Relaxed structures: amorphous Ge19As17Se64

A learned potential made each cell by melting and quenching, and DFT then relaxed it at 0 K.

A cell of the glass, with its volume free (As16Ge19Se63), relaxed in r2SCAN+rVV10:
98
Lattice="14.6691 0 0 0 14.6691 0 0 0 14.6691" pbc="T T T"
Se 4.079 4.583 0.081
Se 8.454 8.993 0.164
Ge 6.758 7.383 0.545
Se 5.442 11.212 0.701
As 1.797 12.921 1.031
Ge 9.262 1.506 1.089
Ge 1.908 4.805 1.067
Se 7.923 5.395 1.176
Se 3.583 14.535 1.312
Se 0.816 2.711 1.36
Se 12.1 8.203 1.367
Se 10.565 14.303 1.678
Ge 9.784 8.351 2.001
Se 1.984 9.589 2.048
Se 13.174 11.947 2.109
Ge 4.358 9.79 2.249
Se 5.316 7.635 2.391
As 2.35 1.368 2.742
Se 4.258 2.794 2.761
Ge 12.223 9.954 2.938
Se 8.909 6.415 3.071
Se 9.142 2.491 3.222
Se 1.998 6.007 3.154
Se 9.934 10.192 3.502
As 10.247 0.422 3.943
Se 13.95 0.502 3.937
Ge 13.954 12.808 4.194
Ge 3.163 4.278 4.258
Se 8.368 13.671 4.359
As 2.028 9.992 4.46
Se 4.407 10.594 4.482
Se 1.56 12.349 4.667
Se 13.603 9.488 4.796
As 13.106 7.124 5.085
Se 1.281 3.207 5.3
Se 3.851 0.239 5.364
Se 5.079 4.813 5.478
As 4.855 7.202 5.83
Se 10.868 7.578 5.88
Se 12.554 12.789 6.135
As 13.217 0.466 6.255
Se 7.217 7.288 6.358
Se 12.385 4.231 6.46
Ge 2.27 1.503 6.62
Se 6.471 12.285 6.724
As 8.428 13.694 6.761
Se -0.001 7.21 6.969
As 10.463 5.559 7.153
Ge 5.309 14.309 7.151
Se 7.166 1.059 7.386
Se 0.587 0.116 7.578
Ge 13.502 5.52 8.14
Se 3.539 2.794 8.171
Se 4.221 7.309 8.178
Ge 6.474 6.622 8.53
Se 9.303 10.745 8.588
Se 6.805 4.291 8.865
As 0.325 10.082 8.885
Se 4.067 13.693 9.05
Se 11.532 6.314 9.201
As 7.106 9.896 9.16
Se 0.364 4.429 9.517
Se 12.656 10.12 9.476
Se 11.116 13.818 9.494
Se 12.073 2.3 9.695
Ge 3.557 1.182 9.864
Se 7.788 7.756 10.098
Se 1.066 8.237 10.315
Se 1.207 11.789 10.405
Ge 9.603 12.228 10.434
Se 1.476 0.839 10.92
Se 8.731 1.342 10.864
Ge 5.746 4.061 10.999
Se 3.784 5.385 11.003
Se 7.466 13.055 11.046
Ge 13.354 3.73 11.078
As 11.061 0.797 11.272
Se 5.265 1.761 11.432
Se 6.793 10.81 11.389
As 12.826 11.538 11.439
Ge 1.089 9.981 11.93
Se 12.262 5.496 12.235
Se 10.583 11.122 12.276
Se 4.018 13.293 12.473
Se 7.336 4.567 12.701
Ge 8.32 2.411 12.947
Se 14.322 2.749 12.98
As 2.523 0.489 13.106
Se 5.826 7.454 13.061
As 3.655 6.375 13.2
Se 13.749 10.066 13.159
Se 2.972 9.65 13.3
Se 0.607 13.91 13.846
Se 10.352 2.828 14.107
As 13.313 4.572 14.226
Ge 3.435 11.796 14.207
Se 0.528 6.132 14.321
Se 7.229 1.078 14.594

A cell of the glass, with its volume free (As18Ge19Se65), relaxed in r2SCAN+rVV10:
102
Lattice="14.5948 0 0 0 14.5948 0 0 0 14.5948" pbc="T T T"
Se 13.177 10.232 0.003
Ge 12.207 1.09 0.107
As 14.527 8.232 0.091
Se 1.239 12.82 0.127
Se 4.511 14.137 0.139
As 2.769 1.218 0.209
Se 10.119 1.85 0.995
Se 4.999 6.198 1.158
Se 7.091 11.57 1.177
Ge 3.95 4.128 1.503
Se 14.058 1.144 1.585
As 7.612 13.851 1.813
Se 13.275 7.169 1.873
Se 1.646 4.053 1.995
As 9.377 5.36 2.189
Se 9.7 7.747 2.539
Se 5.909 9.056 2.825
Se 9.663 13.127 2.875
As 13.122 14.026 2.977
Se 1.321 9.819 3.109
Se 11.289 4.534 3.418
Ge 5.002 6.902 3.429
Se 4.675 3.162 3.559
Ge 13.886 8.652 3.578
Se 5.869 13.803 3.58
Se 8.298 2.086 3.688
As 2.336 2.524 3.795
Ge 7.842 8.094 3.933
Se 12.551 10.625 4.015
Se 0.634 13.624 4.061
Ge 9.917 0.403 4.331
Se 2.938 6.896 4.55
Se 12.172 0.959 4.643
Ge 0.168 11.334 4.553
Ge 6.215 11.195 4.726
Se 6.841 6.105 4.761
Ge 7.023 0.689 5.099
Se 8.573 9.713 5.521
Se 3.985 10.429 5.461
As 10.966 5.649 5.579
Se 14.08 7.422 5.609
Se 1.741 3.63 5.845
As 3.601 5.136 6.087
Se 5.227 1.529 6.373
Se 8.84 14.442 6.393
Se 12.822 4.419 6.532
Se 9.358 4.281 6.749
Se 0.623 10.827 6.859
As 13.348 9.249 7.035
Se 6.552 12.291 7.267
As 11.275 2.81 7.456
As 9.136 8.275 7.453
As 14.21 13.898 7.503
Ge 4.313 11.361 7.566
Se 11.961 13.032 7.667
Ge 5.345 14.306 7.888
Se 13.908 1.676 8.095
Se 2.745 6.167 8.088
Se 3.186 13.403 8.13
Se 6.239 4.45 8.245
Se 6.923 8.353 8.385
Se 9.952 10.282 8.499
As 14.046 8.024 9.127
Se 11.786 6.96 9.156
Se 4.093 9.883 9.363
Ge 4.244 4.914 9.472
Se 11.14 14.306 9.474
Ge 6.908 6.312 9.576
Se 11.461 3.434 9.826
Se 0.153 13.542 9.824
Se 6.405 0.385 9.873
As 9.078 3.506 10.085
Ge 11.118 9.003 10.156
As 13.191 0.754 10.257
Se 3.631 2.774 10.253
As 7.233 12.764 10.351
Se 0.216 4.533 10.545
Se 13.3 9.849 10.524
Se 9.01 5.883 10.564
Ge 5.11 11.433 10.929
Se 5.126 6.369 11.135
Se 1.802 8.342 11.181
Se 3.25 12.666 11.742
Ge 1.914 3.406 11.765
Ge 0.874 6.414 11.956
Se 9.803 8.504 12.124
Se 8.746 2.556 12.268
Se 12.932 12.909 12.31
Se 6.065 9.881 12.498
Se 7.535 13.53 12.6
Se 1.384 1.293 12.746
As 0.08 11.39 13.139
Se 12.618 2.83 13.162
Se 2.519 5.186 13.206
Se 13.455 6.706 13.185
Se 9.917 10.444 13.43
Ge 7.685 11.335 13.451
Ge 10.371 3.391 13.795
As 3.449 12.093 14.076
Se 11.519 13.481 14.094
Se 4.59 2.732 14.305
Se 10.19 5.648 14.508

A cell of the glass, with its volume free (As16Ge19Se63), relaxed in r2SCAN+rVV10:
98
Lattice="14.3657 0 0 0 14.3657 0 0 0 14.3657" pbc="T T T"
Se 3.019 4.969 0.197
Ge 10.373 13.885 0.211
Se 6.057 9.828 0.364
Se 4.796 7.827 0.566
Ge 2.764 9.096 0.598
As 8.366 4.563 0.722
Se 11.22 11.58 0.701
Se 2.157 13.87 0.656
Se 12.84 0.805 0.751
As 14.217 13.02 0.829
Se 0.695 7.999 0.911
Se 11.427 7.939 1.532
Ge 1.486 5.91 1.722
Se 10.48 4.1 1.763
Se 13.758 4.809 1.81
Ge 5.222 10.791 2.358
Se 2.87 10.545 2.479
Se 5.616 13.156 2.561
Se 2.26 2.193 2.713
Ge 10.475 6.239 2.847
Se 9.572 14.081 2.751
Se 12.672 1.42 3.02
Ge 10.994 12.137 2.985
Ge 0.17 2.956 3.106
Se 8.135 6.633 3.135
Se 6.27 3.428 3.297
Se 2.591 6.328 3.773
As 7.571 12.858 3.876
Se 13.911 9.111 3.972
Se 6.307 9.49 4.005
Se 13.001 12.632 4.161
Se 10.181 10.432 4.433
As 7.75 4.81 4.693
As 13.729 6.752 4.676
As 5.482 1.715 4.798
As 2.62 4.154 4.927
Se 11.336 6.387 5.028
Ge 12.474 10.522 5.155
Se 7.361 0.251 5.434
Se 0.24 3.798 5.386
Se 6.183 6.294 5.721
As 0.579 0.645 5.791
Se 1.759 12.886 5.783
Se 2.175 9.521 5.98
As 5.457 10.593 5.968
Se 5.977 2.573 6.997
Se 2.305 1.648 7.088
Se 14.038 6.763 7.095
Se 2.895 5.318 7.208
As 4.117 8.901 7.24
Se 7.437 9.917 7.188
Ge 5.179 4.8 7.252
Ge 0.356 8.999 7.449
Se 12.833 10.457 7.47
Se 13.446 0.131 7.693
As 2.774 13.749 7.783
Se 10.117 5.852 8.029
Se 10.224 1.974 8.147
Se 4.098 10.679 8.917
Ge 6.455 10.764 9.147
Ge 11.004 3.983 9.182
Se 13.398 3.986 9.164
As 0.626 13.479 9.156
Se 6.373 4.941 9.315
Se 11.027 12.935 9.543
Se 7.125 13.028 9.517
Se 0.914 9.257 9.735
As 1.797 7.02 9.967
As 10.03 0.7 10.173
As 9.415 6.61 10.244
Se 11.506 7.815 10.435
Se 1.161 0.929 10.695
Se 4.031 7.632 10.809
Se 6.281 1.556 10.883
Ge 13.688 2.382 10.887
Se 2.917 3.835 10.864
Ge 4.704 5.386 10.915
Se 7.366 9.752 11.085
Se 10.016 4.48 11.268
Se 3.635 13.202 11.316
Ge 7.997 12.019 11.478
Se 10.41 12.137 11.655
Se 11.628 1.547 11.769
Se 0.593 6.821 12.008
Ge 5.356 0.012 12.448
Ge 1.61 4.776 12.624
Se 11.248 8.736 12.575
Ge 6.387 2.796 12.912
Se 5.962 5.125 12.928
Se 2.895 10.217 12.887
Se 14.143 12.442 12.866
Se 14.251 3.244 13.066
Ge 2.171 12.462 13.121
Se 7.075 12.989 13.454
Se 8.939 6.452 13.617
Se 8.551 2.485 13.826
As 11.325 6.668 13.833
Se 4.711 1.562 14.119

A cell of the glass, with its volume free (As18Ge19Se65), relaxed in r2SCAN+rVV10:
102
Lattice="14.6094 0 0 0 14.6094 0 0 0 14.6094" pbc="T T T"
Se 2.737 14.27 0.109
Se 5.06 10.732 0.332
Se 10.338 1.473 0.407
Se 1.895 3.493 0.439
Ge 12.086 6.516 0.768
Ge 3.763 8.87 0.977
Se 10.636 12.613 1.014
Se 12.488 8.831 1.09
As 0.738 13.529 1.25
As 14.238 3.438 1.296
As 12.025 14.577 1.478
Ge 2.632 1.505 1.572
Se 1.741 9.862 1.697
Ge 6.743 6.926 1.825
As 4.673 4.239 2.197
Se 8.613 8.364 2.261
As 1.018 7.7 2.483
Se 4.739 1.849 2.604
Se 11.122 5.295 2.586
Se 7.027 4.735 2.773
Se 4.761 7.781 2.837
Se 0.87 0.711 2.954
As 13.357 8.378 3.306
Se 0.305 4.514 3.356
Se 13.845 10.644 3.961
As 9.506 14.261 4.012
Ge 12.722 4.539 4.222
Ge 9.621 3.074 4.375
Se 2.817 11.823 4.433
Se 8.018 12.447 4.607
Se 1.908 7.87 4.715
Se 12.041 2.398 4.806
Se 11.609 13.653 4.976
Ge 1.284 10.124 5.086
As 9.07 6.464 5.176
Se 9.442 10.705 5.228
Se 3.226 4.053 5.488
Se 8.546 1.201 5.746
Se 6.667 6.838 5.671
Se 3.614 0.656 6.003
Se 13.363 6.051 5.957
As 1.797 2.262 6.239
Se 9.339 4.469 6.424
Ge 2.579 13.189 6.374
Ge 10.796 12.096 6.596
Se 10.128 7.911 6.828
Se 6.545 8.906 6.76
Se 0.245 13.624 6.806
As 10.334 0.863 7.481
Se 1.314 9.945 7.461
Se 12.292 10.559 7.523
Ge 3.901 4.181 7.78
As 11.949 5.97 7.874
Se 3.959 6.536 7.973
Ge 14.365 11.632 8.005
Se 3.863 12.2 8.117
Se 9.608 13.317 8.247
Se 5.842 2.995 8.255
Ge 8.217 8.295 8.31
Se 1.959 2.972 8.562
Se 13.488 7.699 8.594
As 4.318 14.253 9.32
Se 12.825 0.612 9.418
Se 9.272 1.975 9.398
Se 7.796 6.225 9.367
Se 8.852 10.15 9.643
Se 13.567 4.532 9.698
Ge 5.451 6.639 9.825
Se 14.184 11.792 10.348
Se 6.038 12.958 10.47
Se 1.877 8.447 10.587
Ge 6.447 3.416 10.694
Se 5.557 8.833 10.706
Ge 10.929 0.954 10.832
As 13.852 2.315 10.802
As 1.912 11.976 10.837
Se 2.36 14.329 10.785
Ge 13.053 7.578 10.935
Se 11.893 5.501 11.141
Se 4.65 5.034 11.306
As 9.653 8.729 11.44
As 7.13 0.095 11.722
Se 11.906 9.455 11.781
Se 10.292 13.498 11.823
Ge 3.644 8.917 12.101
Se 5.193 1.558 12.15
Se 0.449 7.447 12.204
Se 12.03 2.369 12.38
As 3.956 11.241 12.915
Se 8.447 3.148 13.182
Se 1.542 11.472 13.207
Se 8.872 10.105 13.259
Se 10.314 6.366 13.823
Se 3.34 7.326 13.837
Se 7.228 13.688 13.949
Se 6.782 6.962 14.067
Ge 9.576 14.046 14.059
As 6.556 2.39 14.207
Se 4.945 4.255 14.422
Se 13.916 5.362 14.416
Se 13.711 14.533 14.365
Ge 8.793 8.097 14.53

A cell of the glass, with its volume free (As16Ge19Se63), relaxed in r2SCAN+rVV10:
98
Lattice="14.4405 0 0 0 14.4405 0 0 0 14.4405" pbc="T T T"
Se 5.237 2.962 0.006
As 1.736 9.706 0.204
As 8.523 2.52 0.338
Se 2.669 0.072 0.355
Ge 12.156 11.745 0.45
Se 7.13 12.38 0.417
Se 13.521 1.739 0.519
Se 3.598 6.128 0.543
Ge 0.822 3.448 0.573
Ge 6.998 8.045 0.633
Se 14.324 5.576 0.971
Se 10.334 5.655 1.195
Se 12.355 9.583 1.348
As 8.941 13.734 1.286
Se 7.46 1.056 1.963
As 10.228 3.362 1.995
Se 2.343 3.062 2.343
Se 3.844 11.465 2.395
Se 12.227 13.08 2.393
Se 1.814 8.057 2.5
As 13.3 4.756 3.05
Se 7.096 8.52 2.996
As 9.481 8.405 3.382
Ge 12.091 10.856 3.359
As 3.714 9.212 3.452
Se 8.568 3.871 3.634
Se 1.127 13.789 3.565
Ge 1.174 4.43 3.93
Se 3.326 13.074 3.992
Se 12.932 6.847 4.126
Se 9.886 10.674 4.193
As 2.2 6.528 4.633
Se 4.359 2.208 4.682
Se 13.963 10.261 4.678
Se 8.989 0.244 5.094
Se 11.72 2.596 5.209
Ge 0.032 12.506 5.259
Se 6.446 11.456 5.409
As 7.104 6.493 5.532
Se 9.357 7.321 5.52
As 9.307 2.639 5.56
Se 2.801 9.815 5.594
Se 0.754 3.052 5.845
Se 0.218 6.948 5.802
Se 12.354 13.374 6.027
Se 6.213 1.934 6.095
Ge 2.958 2.712 6.54
Ge 4.978 9.91 6.509
Se 5.943 7.856 7.186
Se 1.223 12.555 7.313
Se 3.866 4.752 7.419
As 9.52 14.035 7.395
Se 7.843 5.237 7.481
Ge 11.944 2.483 7.59
Ge 6.007 3.771 7.647
Ge 7.016 11.703 7.726
Se 12.058 4.82 7.849
Se 8.892 10.258 7.998
Ge 13.606 13.547 8.017
Se 3.205 0.995 8.171
Se 13.924 1.444 8.441
Se 7.359 13.905 8.475
Se 9.952 1.643 8.634
Se 4.983 10.929 8.682
Se 0.186 8.01 9.338
Se 6.254 2.811 9.791
Se 12.556 12.301 9.807
As 3.877 2.457 9.973
As 12.407 5.445 10.17
Se 0.366 5.815 10.193
Ge 8.595 9.544 10.226
Se 9.173 4.786 10.625
Se 7.188 7.706 10.788
Se 10.645 8.524 10.769
Se 1.881 11.35 10.792
Se 12.517 3.295 11.241
Ge 1.233 9.046 11.224
Ge 14.395 12.632 11.271
Se 3.324 7.932 11.425
Se 7.759 11.46 11.365
Se 0.388 0.515 11.496
Se 4.186 0.588 11.462
As 9.16 6.87 11.905
As 10.339 3.53 12.291
Se 1.794 3.403 12.815
Se 10.67 12.085 13.115
Se 14.431 8.817 13.222
As 5.017 5.121 13.34
Ge 3.488 1.796 13.357
Ge 8.533 11.046 13.544
Se 11.563 5.084 13.701
Ge 3.386 8.187 13.802
Se 14.293 12.251 13.751
Ge 0.491 0.2 13.85
Se 9.735 0.636 13.852
Se 9.11 8.878 14.288
Se 5.314 9.523 14.346
Se 7.165 5.733 14.368

A cell of the glass, with its volume free (As18Ge19Se65), relaxed in r2SCAN+rVV10:
102
Lattice="14.5927 0 0 0 14.5927 0 0 0 14.5927" pbc="T T T"
Ge 9.475 3.999 0.084
Se 1.794 13.381 0.44
Se 8.607 6.138 0.649
Se 10.817 12.21 0.712
Se 13.121 9.144 0.818
Ge 10.838 9.857 0.772
Se 13.661 1.298 1.015
Se 2.411 2.549 1.209
Ge 5.025 8.683 1.713
Se 9.191 2.362 1.812
Se 5.187 4.474 1.762
Se 5.143 0.069 1.852
As 14.437 13.782 1.938
Ge 2.778 0.292 1.988
Se 2.943 7.643 2.05
As 1.948 9.827 2.138
Se 5.013 10.949 2.255
Ge 7.133 5.667 2.442
Se 8.139 12.943 2.617
As 7.552 10.444 2.716
Se 11.851 4.813 2.825
Se 10.065 9.202 2.848
Se 11.605 14.581 3.069
Ge 10.602 12.077 3.212
Se 6.453 7.732 3.393
As 0.069 8.905 3.534
Ge 9.928 3.712 3.606
Se 1.322 14.466 3.796
Se 0.494 5.185 4.406
Se 13.942 11.043 4.388
Se 8.169 4.978 4.5
Se 4.651 13.176 4.739
Ge 7.035 12.865 4.753
Ge 12.773 5.492 4.869
As 12.158 0.531 5.23
Se 7.603 10.617 5.17
Se 4.723 2.566 5.321
As 1.655 8.125 5.336
Se 12.203 7.69 5.481
Se 10.523 2.562 5.712
Ge 5.248 0.404 6.13
Se 7.611 0.019 6.24
Se 2.597 10.104 6.286
Se 10.873 13.447 6.359
Ge 0.491 11.127 6.499
Se 12.162 4.055 6.687
Ge 1.209 4.84 6.666
Se 3.435 5.58 6.807
Ge 14.199 7.919 6.793
Se 1.489 2.593 7.303
Se 6.334 8.114 7.344
Se 0.65 13.345 7.351
As 3.839 3.239 7.472
Se 14.259 5.897 8.143
Se 13.809 9.851 8.082
Se 4.152 0.328 8.247
Se 9.532 6.17 8.152
Se 9.092 10.809 8.316
As 2.778 12.897 8.39
Se 12.953 1.202 8.485
Ge 11.135 14.262 8.611
Ge 7.331 6.64 8.91
Ge 7.117 9.67 8.985
Se 6.708 4.425 9.387
Se 9.352 0.999 9.459
Se 5.453 11.262 9.519
Se 11.899 12.427 9.886
Se 7.731 13.908 9.864
Se 11.578 4.023 10.096
Se 11.705 7.809 10.253
As 10.177 5.964 10.459
As 10.003 11.049 10.544
Se 3.904 7.655 10.578
Ge 13.826 1.031 10.696
Se 2.449 13.886 10.655
As 4.674 4.299 10.757
Se 7.467 8.131 10.782
Se 0.812 2.847 10.861
As 1.517 8.165 11.045
Se 2 10.531 10.983
Ge 4.31 9.9 11.14
Se 0.224 13.46 11.141
Se 5.41 2.071 11.29
Se 8.56 12.684 11.645
Se 13.318 10.123 11.897
Ge 11.146 3.069 12.197
Se 12.136 0.926 12.325
As 12.204 8.107 12.628
Se 8.828 2.823 12.719
Se 5.126 5.45 12.828
Se 0.203 3.685 12.971
Se 5.585 10.476 13.112
Se 9.995 8.918 13.341
As 4.173 2.215 13.441
Se 1.322 7.73 13.423
Se 11.711 4.494 14.025
Se 5.067 0.044 14.097
As 0.907 1.639 14.098
As 14.006 10.921 14.098
As 6.02 3.677 14.222
Se 6.158 8.479 14.17
As 1.717 9.957 14.222
